Relaxed structures: P6/mmm YCo5(0001) on Cmcm TiSi2(010)

3 cells of YCo5(0001) on 5 of TiSi2(010), with [11-20] along [10-1]; the film is strained by +1.9% and −2.1% in the plane and +0.1% along its normal. The learned potential PET-MAD placed the film on the substrate, for up to three pairs of terminations. DFT then relaxed up to 6 Å on each side of the interface, with the rest of the substrate held and the rest of the film rigid, and the same atoms of each slab alone.

The interface (45 Co, 40 Si, 20 Ti and 9 Y atoms), relaxed in r2SCAN+rVV10:
114
Lattice="3.5224 3.5634 0 -10.5672 7.1268 0 0 0 38.4" pbc="T T F"
Si -5.283 4.452 7.594
Si -1.76 4.452 7.594
Si 1.762 4.452 7.594
Si -8.805 8.015 7.594
Si -5.283 8.015 7.594
Ti -3.522 2.671 8.184
Ti 0 2.671 8.184
Ti -7.045 6.235 8.184
Ti -3.522 6.235 8.184
Ti -7.045 9.798 8.184
Si 0.002 0.893 10.137
Si -3.52 4.457 10.137
Si 0.002 4.457 10.137
Si -7.043 8.02 10.137
Si -3.52 8.02 10.137
Si -1.76 2.675 10.158
Si 1.763 2.675 10.158
Si -8.805 6.238 10.158
Si -5.282 6.238 10.158
Si -1.76 6.238 10.158
Ti -5.284 4.454 12.154
Ti -1.761 4.454 12.154
Ti 1.761 4.454 12.154
Ti -8.806 8.018 12.154
Ti -5.284 8.018 12.154
Si -3.522 2.673 12.726
Si 0 2.673 12.726
Si -7.045 6.236 12.726
Si -3.522 6.236 12.726
Si -7.045 9.799 12.726
Si 0 0.891 14.302
Si -3.522 4.454 14.302
Si 0 4.454 14.302
Si -7.045 8.018 14.302
Si -3.522 8.018 14.302
Ti -1.759 2.671 14.846
Ti 1.759 2.675 14.845
Ti -8.807 6.235 14.87
Ti -5.284 6.237 14.873
Ti -1.761 6.238 14.871
Si -0.001 2.674 16.849
Si 1.761 4.456 16.837
Si -3.512 2.662 16.877
Si -5.286 4.45 16.862
Si -1.746 4.446 16.864
Si -7.052 6.236 16.872
Si -3.516 6.239 16.872
Si -8.823 8.029 16.863
Si -5.282 8.025 16.861
Si -7.057 9.814 16.875
Ti -0.077 0.975 18.809
Ti 0.076 4.373 18.81
Ti -3.511 4.455 18.777
Ti -7.061 8.025 18.775
Ti -3.522 8.018 18.878
Si -5.289 6.242 19.276
Si -1.697 6.186 19.32
Si -8.868 6.287 19.318
Si 1.862 2.583 19.855
Si -1.867 2.77 19.865
Co 0.002 2.671 21.124
Co 1.765 4.454 21.116
Co -4.723 3.924 21.173
Co -0.635 5.102 21.168
Co -2.995 5.683 21.169
Co -7.554 6.774 21.161
Co -9.921 7.364 21.163
Co -5.825 8.533 21.165
Co -5.274 6.228 21.434
Y -2.319 3.243 23.02
Y -8.235 9.221 23.009
Co -0.393 1.287 23.076
Co 0.406 4.05 23.078
Co -1.609 6.082 23.12
Co -8.946 6.383 23.114
Co -4.194 5.141 23.169
Co -6.36 7.321 23.163
Y -3.517 8.014 23.158
Co 0.007 2.668 25.027
Co 1.768 4.45 25.028
Co -0.581 5.046 25.036
Co -9.974 7.418 25.034
Co -4.683 3.848 25.077
Co -2.921 5.633 25.077
Co -5.279 6.233 25.052
Co -7.636 6.833 25.074
Co -5.874 8.617 25.074
Co -0.386 1.283 27.005
Y -2.343 3.263 27.005
Co 0.397 4.055 27.005
Co -4.3 5.242 27.005
Co -1.56 6.034 27.005
Co -8.996 6.43 27.005
Co -6.256 7.222 27.005
Y -3.517 8.014 27.005
Y -8.213 9.202 27.005
Co 0.006 2.669 28.951
Co -4.691 3.857 28.951
Co 1.767 4.451 28.951
Co -0.581 5.044 28.951
Co -2.93 5.638 28.951
Co -5.278 6.232 28.951
Co -7.626 6.826 28.951
Co -9.975 7.42 28.951
Co -5.865 8.608 28.951
Co -0.386 1.283 30.898
Y -2.343 3.263 30.898
Co 0.397 4.055 30.898
Co -4.3 5.242 30.898
Co -1.56 6.034 30.898
Co -8.996 6.43 30.898
Co -6.256 7.222 30.898
Y -3.517 8.014 30.898
Y -8.213 9.202 30.898

The strained slab of P6/mmm YCo5(0001) alone (45 Co and 9 Y atoms), relaxed in r2SCAN+rVV10:
54
Lattice="3.5224 3.5634 0 -10.5672 7.1268 0 0 0 23.04" pbc="T T F"
Co 1.767 4.449 6.648
Co -0.581 5.043 6.637
Co -2.929 5.637 6.648
Co -5.277 6.231 6.637
Co -7.626 6.825 6.648
Co -9.974 7.419 6.637
Co 0.006 2.668 6.778
Co -4.69 3.855 6.778
Co -5.864 8.607 6.778
Co -0.391 1.211 8.578
Y -2.342 3.261 8.566
Co 0.402 4.124 8.578
Co -4.295 5.312 8.578
Co -1.565 5.962 8.578
Co -8.992 6.5 8.578
Co -6.261 7.15 8.578
Y -3.517 8.013 8.566
Y -8.213 9.2 8.566
Co 0.006 2.668 10.506
Co -4.691 3.855 10.506
Co 1.767 4.449 10.543
Co -0.582 5.043 10.549
Co -2.93 5.637 10.543
Co -5.278 6.231 10.549
Co -7.626 6.825 10.543
Co -9.975 7.419 10.549
Co -5.865 8.607 10.506
Co -0.386 1.282 12.493
Y -2.343 3.262 12.493
Co 0.397 4.053 12.493
Co -4.3 5.241 12.493
Co -1.56 6.033 12.493
Co -8.996 6.429 12.493
Co -6.256 7.221 12.493
Y -3.517 8.013 12.493
Y -8.213 9.201 12.493
Co 0.006 2.668 14.44
Co -4.691 3.855 14.44
Co 1.767 4.449 14.44
Co -0.582 5.043 14.44
Co -2.93 5.637 14.44
Co -5.278 6.231 14.44
Co -7.626 6.825 14.44
Co -9.975 7.419 14.44
Co -5.865 8.607 14.44
Co -0.386 1.282 16.386
Y -2.343 3.262 16.386
Co 0.397 4.053 16.386
Co -4.3 5.241 16.386
Co -1.56 6.033 16.386
Co -8.996 6.429 16.386
Co -6.256 7.221 16.386
Y -3.517 8.013 16.386
Y -8.213 9.201 16.386

The interface (45 Co, 40 Si, 20 Ti and 9 Y atoms), relaxed in r2SCAN+rVV10:
114
Lattice="3.5224 3.5634 0 -10.5672 7.1268 0 0 0 36" pbc="T T F"
Si -0.005 0.892 6.548
Si -3.527 4.456 6.548
Si -0.005 4.456 6.548
Si -7.049 8.019 6.548
Si -3.527 8.019 6.548
Si -1.763 2.679 6.563
Si 1.759 2.679 6.563
Si -8.808 6.242 6.563
Si -5.286 6.242 6.563
Si -1.763 6.242 6.563
Ti -5.286 4.455 8.578
Ti -1.764 4.455 8.578
Ti 1.759 4.455 8.578
Ti -8.809 8.019 8.578
Ti -5.286 8.019 8.578
Si -3.525 2.674 9.065
Si -0.003 2.674 9.065
Si -7.048 6.238 9.065
Si -3.525 6.238 9.065
Si -7.048 9.801 9.065
Si 0 0.89 10.682
Si -3.523 4.454 10.682
Si 0 4.454 10.682
Si -7.045 8.017 10.682
Si -3.523 8.017 10.682
Ti -1.761 2.673 11.301
Ti 1.761 2.673 11.301
Ti -8.806 6.236 11.301
Ti -5.284 6.236 11.301
Ti -1.761 6.236 11.301
Si -3.524 2.668 13.305
Si -0.002 2.675 13.28
Si -5.265 4.463 13.291
Si -1.763 4.456 13.288
Si 1.755 4.452 13.262
Si -7.029 6.246 13.285
Si -3.504 6.252 13.307
Si -8.798 8.021 13.278
Si -5.26 8.028 13.264
Si -7.036 9.802 13.272
Ti -0.062 0.883 15.194
Ti -6.95 8.039 15.2
Ti 0.012 4.449 15.262
Ti -3.503 4.462 15.306
Ti -3.505 8.044 15.265
Si 1.785 2.559 15.853
Si -1.796 2.699 15.923
Si -5.203 6.227 15.924
Si -8.804 6.379 15.905
Si -1.74 6.25 16.055
Si 1.864 4.376 17.415
Si -5.311 8.116 17.428
Si -1.883 4.462 17.646
Ti 0.055 2.647 17.738
Si -5.084 4.457 17.678
Ti -7.022 6.294 17.747
Ti -7.067 9.749 17.891
Ti -3.383 2.424 18.131
Ti -3.586 6.494 18.121
Si -8.801 8.007 18.922
Co -1.097 3.92 19.735
Co -3.433 4.517 19.66
Co -0.502 1.492 19.775
Co 1.323 3.322 19.756
Co -5.807 5.144 19.752
Co -8.208 5.662 19.776
Co -1.684 6.333 19.766
Co -6.488 7.585 19.758
Co -6.881 9.963 20.203
Y -2.862 2.245 21.64
Y -3.993 6.876 21.635
Co -0.093 3.006 21.687
Co -4.839 4.185 21.711
Co -2.024 4.942 21.7
Co -6.75 6.112 21.687
Co 2.455 3.859 21.839
Co -5.875 8.749 21.849
Y -8.729 8.101 21.9
Co -0.525 1.606 23.697
Co 1.228 3.382 23.724
Co -1.081 3.962 23.671
Co -3.429 4.557 23.659
Co -5.788 5.146 23.677
Co -8.111 5.715 23.703
Co -1.669 6.338 23.666
Co -6.351 7.485 23.719
Co -6.962 9.896 23.683
Y -2.85 2.175 25.643
Co -0.11 2.967 25.643
Co 2.63 3.759 25.643
Co -4.806 4.155 25.643
Co -2.067 4.947 25.643
Co -6.763 6.135 25.643
Y -4.024 6.927 25.643
Y -8.72 8.114 25.643
Co -5.981 8.906 25.643
Co -0.501 1.582 27.59
Co 1.26 3.363 27.59
Co -1.088 3.957 27.59
Co -3.437 4.551 27.59
Co -5.785 5.145 27.59
Co -8.133 5.739 27.59
Co -1.675 6.333 27.59
Co -6.372 7.521 27.59
Co -6.959 9.896 27.59
Y -2.85 2.175 29.536
Co -0.11 2.967 29.536
Co 2.63 3.759 29.536
Co -4.806 4.155 29.536
Co -2.067 4.947 29.536
Co -6.763 6.135 29.536
Y -4.024 6.927 29.536
Y -8.72 8.114 29.536
Co -5.981 8.906 29.536
